Relaxed point defects in CuAlTe2 (P-4m2)

Each is one defect in a periodic cell, named by the atoms that it adds and removes. Nearby atoms may have rearranged, and its site needn't be the most stable one. Unless it was free, the lattice is the bulk crystal's, which may come from another functional.

One interstitial H atom (Al12Cu12HTe24, charge +1), loosely relaxed in r2SCAN:
49
Lattice="-4.2475 -8.4951 -6.0686 4.2475 -8.4951 6.0686 -8.4951 4.2475 6.0686" pbc="T T T"
Al -2.116 -10.577 -3.023
Al -6.373 -6.356 -3.008
Al -2.123 -6.361 -3.026
Te -2.113 -12.702 -1.44
Te -6.369 -8.472 -1.431
Te -2.127 -8.47 -1.437
Te -6.386 -4.22 -1.443
Te -2.147 -4.238 -1.439
Cu -4.233 -12.699 0.003
Cu -8.492 -8.476 0.011
Cu -4.246 -8.463 0.012
Cu -4.269 -4.23 0.012
Cu -0.011 -4.25 -0.014
Cu -8.45 -4.222 0.085
Te -0.01 -10.62 1.436
Te -0.021 -6.363 1.438
Te -0.009 -14.856 1.455
Te -4.239 -10.584 1.456
Te -8.491 -6.364 1.472
Te -4.25 -6.346 1.462
Te -8.49 -2.077 1.47
Te -4.25 -2.121 1.473
Te -0.011 -2.134 1.457
Al -2.119 -10.599 3.04
Al -6.356 -10.545 3.027
Al -2.129 -6.331 3.041
Al -6.362 -6.338 3.053
Al -6.374 -2.104 3.058
Al -2.136 -2.092 3.06
Te -6.296 -12.714 4.611
Te -6.33 -8.46 4.64
Te -2.066 -8.469 4.616
Te 2.045 -8.469 4.574
Te -6.363 -4.221 4.636
Te -2.106 -4.217 4.629
Te -6.369 0.017 4.638
Cu -8.469 -8.501 6.06
Cu -4.191 -8.462 6.073
Cu -8.49 -4.247 6.068
Cu -4.23 -4.219 6.065
Cu -8.468 4.21 6.069
Cu -0.031 -8.465 6.179
Te -4.238 -6.335 7.521
Te 0.006 -6.314 7.539
Te -4.242 -2.105 7.528
Al -6.379 -6.424 9.06
Al -2.122 -6.39 9.102
Al -6.392 -2.02 9.056
H -4.438 -4.03 10.65

One interstitial H atom (Al12Cu12HTe24, charge -1), loosely relaxed in r2SCAN:
49
Lattice="-4.2475 -8.4951 -6.0686 4.2475 -8.4951 6.0686 -8.4951 4.2475 6.0686" pbc="T T T"
Cu -4.227 -8.405 -5.994
Al -2.124 -10.613 -2.999
Al -2.137 -6.362 -2.989
Al -6.476 -6.337 -3.041
Te -6.354 -8.474 -1.458
Te -2.116 -12.715 -1.388
Te -2.084 -8.497 -1.412
Te -2.093 -4.289 -1.38
Te -6.376 -4.217 -1.447
Cu -8.476 -8.493 -0.009
Cu -4.232 -8.494 0.001
Cu -8.489 -4.225 0.001
Cu -4.26 -4.233 0.003
Cu 0.011 -12.666 0.092
Cu 0.028 -8.575 0.097
Cu 0.025 -4.311 0.073
Te -8.515 -6.362 1.44
Te -8.533 -2.096 1.444
Te -4.252 -2.1 1.443
Te 0.028 -2.108 1.443
Te -0.031 -14.811 1.526
Te -4.209 -10.612 1.456
Te -4.245 -6.36 1.455
Te 0.026 -6.409 1.511
Te 0.209 -10.62 1.62
Al -6.36 -10.604 3.004
Al -2.016 -10.616 2.987
Al -6.384 -6.358 3.017
Al -6.393 -2.102 3.008
Al -2.109 -2.09 3.012
Al -2.119 -6.364 3.052
Al 2.147 -6.346 3.099
Te -6.385 -12.652 4.648
Te -6.429 -8.489 4.577
Te -2.099 -8.505 4.593
Te -6.417 -4.222 4.575
Te -2.077 -4.206 4.593
Te -6.378 -0.051 4.644
Te 2.13 -8.407 4.718
Cu -4.27 -8.565 5.927
Cu -4.251 -4.153 5.932
Cu -0.031 -8.403 6.143
Cu -0.003 -4.302 6.152
Te -4.258 -6.361 7.218
Te -4.261 -2.123 7.514
Te -0.195 -6.355 7.682
Al -2.649 -6.348 9.295
Al -5.789 -6.34 9.353
H -4.227 -6.344 10.108
